Relaxed crystal structures

Fe2RhP (I-4), relaxed in r2SCAN:
{"group": "I-4", "cell": {"a": 9.45, "c": 4.445}, "sites": [["Rh", "8g", 0.0261, 0.1456, 0.241], ["Fe", "8g", 0.0832, 0.5997, 0.0292], ["Fe", "8g", 0.1819, 0.7192, 0.5031], ["P", "8g", 0.0349, 0.2181, 0.7441]]}

Fe2RhP (I-4), relaxed in r2SCAN:
{"group": "I-4", "cell": {"a": 9.342, "c": 4.571}, "sites": [["Fe", "8g", 0.0369, 0.1259, 0.2274], ["Fe", "8g", 0.0743, 0.6062, 0.0248], ["Rh", "8g", 0.1618, 0.7204, 0.4975], ["P", "8g", 0.0509, 0.2129, 0.7353]]}

Fe2PdP (I-42m), relaxed in r2SCAN:
{"group": "I-42m", "cell": {"a": 9.419, "c": 4.586}, "sites": [["Fe", "8i", 0.0916, 0.0916, 0.2015], ["Fe", "8i", 0.2017, 0.2017, 0.7174], ["Pd", "8f", 0.3536, 0, 0], ["P", "8g", 0.2704, 0, 0.5]]}

Fe2IrP (I-4), relaxed in r2SCAN:
{"group": "I-4", "cell": {"a": 9.522, "c": 4.432}, "sites": [["Ir", "8g", 0.0298, 0.1473, 0.2361], ["Fe", "8g", 0.0821, 0.6002, 0.0317], ["Fe", "8g", 0.1777, 0.721, 0.5022], ["P", "8g", 0.0386, 0.2218, 0.7425]]}

Fe2RhP (I-4), relaxed in r2SCAN:
{"group": "I-4", "cell": {"a": 9.188, "c": 4.603}, "sites": [["Fe", "8g", 0.0295, 0.1351, 0.2469], ["Rh", "8g", 0.0877, 0.6163, 0.0099], ["Fe", "8g", 0.1682, 0.7207, 0.4885], ["P", "8g", 0.0434, 0.2114, 0.7495]]}

MnFeRhP (I-4), relaxed in r2SCAN:
{"group": "I-4", "cell": {"a": 9.459, "c": 4.613}, "sites": [["Rh", "8g", 0.0325, 0.1448, 0.2383], ["Fe", "8g", 0.0785, 0.5976, -0.0013], ["Mn", "8g", 0.1696, 0.714, 0.4863], ["P", "8g", 0.041, 0.2116, 0.7413]]}

Fe2CoP (I-4), relaxed in r2SCAN:
{"group": "I-4", "cell": {"a": 8.991, "c": 4.425}, "sites": [["Fe", "8g", 0.0408, 0.1342, 0.2386], ["Fe", "8g", 0.0762, 0.611, 0.0276], ["Co", "8g", 0.1635, 0.721, 0.4952], ["P", "8g", 0.0551, 0.2113, 0.7381]]}

Fe2RuP (I-4), relaxed in r2SCAN:
{"group": "I-4", "cell": {"a": 9.386, "c": 4.468}, "sites": [["Ru", "8g", 0.0289, 0.1446, 0.2383], ["Fe", "8g", 0.0808, 0.6011, 0.0169], ["Fe", "8g", 0.1756, 0.7186, 0.497], ["P", "8g", 0.0402, 0.2129, 0.744]]}
